Relaxed structures from a DFT study of a free-standing (110) film of 6 cation layers cut from tetragonal (P42/nmc) ZrO2; indexed on a 3.6 × 3.6 × 5.2 Å cell, with 1 NH3 taken up on each face per 26 Å² cell

They can include metastable forms, forms that only their symmetry keeps from distorting, and reference structures, such as a clean host or a free molecule. Many lattices were held, and may come from another functional. Learned potentials proposed many of the starting structures, and made any amorphous part.

A film (6 H, 2 N, 24 O and 12 Zr atoms), relaxed in r2SCAN+rVV10:
44
Lattice="5.0837 0 0 0 5.2038 0 0 0 31" pbc="T T F"
H 3.667 1.4 6.982
H 0.394 0.245 7.467
H 2.613 2.345 7.758
N 3.4 1.705 7.914
O 0.789 0.958 7.974
O 1.294 3.724 8.162
Zr 5.072 2.586 9.11
Zr 2.254 0.043 9.242
O 3.607 3.774 10.024
O 1.251 1.532 10.393
O 3.735 1.184 10.551
O 1.149 4.126 10.686
Zr 5.013 0.158 11.748
Zr 2.546 2.691 11.675
O 3.747 4.184 12.799
O 1.27 1.11 12.967
O 3.783 1.609 13.067
O 1.321 3.667 13.144
Zr 2.525 0 14.253
Zr 0.046 2.596 14.297
O 3.794 3.677 15.429
O 3.788 1.051 15.572
O 1.256 1.543 15.579
O 1.285 4.187 15.603
Zr 5.058 0.008 16.822
Zr 2.586 2.635 16.794
O 3.678 4.196 17.944
O 3.807 1.592 18.093
O 1.187 3.546 18.073
O 1.208 0.973 18.226
Zr 2.52 5.099 19.34
Zr 0.102 2.431 19.45
O 3.838 3.637 20.501
O 3.68 1.045 20.597
O 1.278 4.003 20.588
O 1.108 1.425 20.995
Zr 2.628 2.67 21.882
Zr 4.865 5.011 21.867
O 3.425 4.18 22.917
O 1.002 3.537 23.12
N 4.097 1.475 23.22
H 4.702 2.221 23.565
H 1.547 3.962 23.795
H 3.696 0.993 24.018

A film (6 H, 2 N, 24 O and 12 Zr atoms), relaxed in r2SCAN+rVV10:
44
Lattice="5.0837 0 0 0 5.2038 0 0 0 31" pbc="T T F"
H 3.874 1.524 6.977
H 4.978 4.964 7.404
H 2.997 2.601 7.784
N 3.637 1.81 7.925
O 4.3 4.513 7.91
O 1.654 3.967 8.073
Zr 0.224 3.001 9.087
Zr 2.768 0.076 9.155
O 1.511 1.63 9.965
O 3.863 3.813 10.331
O 3.959 1.215 10.576
O 1.36 4.202 10.587
Zr 2.595 2.616 11.619
Zr 5.07 0.013 11.743
O 1.357 1.097 12.799
O 3.812 4.13 12.915
O 3.825 1.563 13.04
O 1.319 3.642 13.039
Zr 2.544 0.021 14.2
Zr 0.005 2.634 14.252
O 3.81 1.03 15.501
O 1.269 1.563 15.499
O 3.811 3.675 15.499
O 1.269 4.22 15.5
Zr 2.533 2.634 16.748
Zr 5.078 0.021 16.8
O 3.796 1.564 17.96
O 1.219 3.641 17.961
O 3.81 4.131 18.084
O 1.181 1.097 18.2
Zr 2.552 0.014 19.257
Zr 5.026 2.617 19.38
O 3.663 1.215 20.425
O 1.179 4.202 20.413
O 3.759 3.813 20.668
O 1.027 1.631 21.033
Zr 4.855 0.077 21.844
Zr 2.314 3.001 21.913
O 0.883 3.965 22.927
N 3.986 1.812 23.074
O 3.32 4.516 23.087
H 4.627 2.603 23.214
H 2.645 4.966 23.596
H 3.75 1.526 24.023

A film (6 H, 2 N, 24 O and 12 Zr atoms), relaxed in r2SCAN+rVV10:
44
Lattice="5.0837 0 0 0 5.2038 0 0 0 31.1" pbc="T T F"
H 1.21 3.729 7.004
H 0.106 0.285 7.425
H 2.086 2.653 7.812
O 0.783 0.738 7.93
N 1.445 3.443 7.953
O 3.428 1.285 8.091
Zr 4.856 2.252 9.103
Zr 2.316 5.179 9.178
O 3.58 3.629 9.971
O 1.217 1.445 10.355
O 3.723 1.06 10.608
O 1.143 4.044 10.617
Zr 2.499 2.641 11.644
Zr 0.019 0.048 11.767
O 3.716 4.153 12.783
O 1.29 1.121 12.948
O 3.788 1.599 13.059
O 1.26 3.692 13.086
Zr 2.555 0.007 14.224
Zr 0.018 2.591 14.279
O 3.818 1.034 15.517
O 3.825 3.688 15.461
O 1.269 1.572 15.567
O 1.312 4.221 15.572
Zr 0.004 0.038 16.827
Zr 2.59 2.64 16.767
O 3.897 1.61 17.946
O 1.256 3.605 18.041
O 3.809 4.153 18.071
O 1.252 1.049 18.229
Zr 2.487 5.078 19.32
Zr 0.029 2.539 19.406
O 3.711 1.091 20.396
O 1.22 4.067 20.542
O 3.819 3.693 20.664
O 1.09 1.466 21.021
Zr 4.824 5.186 21.824
Zr 2.556 2.643 21.956
O 3.867 1.513 22.909
O 3.352 4.279 23.08
N 0.885 3.513 23.162
H 0.096 2.875 23.317
H 2.96 4.987 23.596
H 1.155 3.813 24.096

A film (6 H, 2 N, 24 O and 12 Zr atoms), relaxed in r2SCAN+rVV10:
44
Lattice="5.0837 0 0 0 5.2038 0 0 0 31.5" pbc="T T F"
H 0.417 1.469 7.023
H 2.064 2.573 7.351
H 4.458 0.57 7.847
O 2.581 1.887 7.778
N 0.135 1.245 7.975
O 3.043 4.388 8.011
Zr 4.014 2.937 8.973
Zr 1.851 0.346 9.105
O 0.397 4.164 9.618
O 3.379 1.384 10.24
O 3.028 3.956 10.619
O 0.941 1.205 10.906
Zr 4.557 5.08 11.501
Zr 2.262 2.435 11.888
O 0.714 3.737 12.381
O 3.796 1.322 12.865
O 3.402 3.961 13.221
O 1.374 1.554 13.623
Zr 4.926 2.863 14.18
Zr 2.667 0.26 14.534
O 1.155 4.146 15.091
O 4.152 1.375 15.506
O 3.831 3.939 15.842
O 1.689 1.23 16.263
Zr 0.272 5.031 16.851
Zr 3.012 2.46 17.166
O 1.837 4.1 17.811
O 4.342 1.146 18.124
O 4.323 3.74 18.449
O 1.931 1.615 18.954
Zr 2.969 5.044 19.468
Zr 0.335 2.519 19.792
O 1.337 4.272 20.427
O 4.035 1.219 20.703
O 3.985 3.823 21.026
O 1.222 1.734 21.789
Zr 0.154 5.112 22.181
Zr 3.041 2.5 22.321
O 1.909 4.27 23.086
O 3.831 0.939 23.25
H 2.591 4.96 23.278
N 4.449 3.591 23.69
H 0.069 2.963 24.061
H 4.078 4.112 24.477
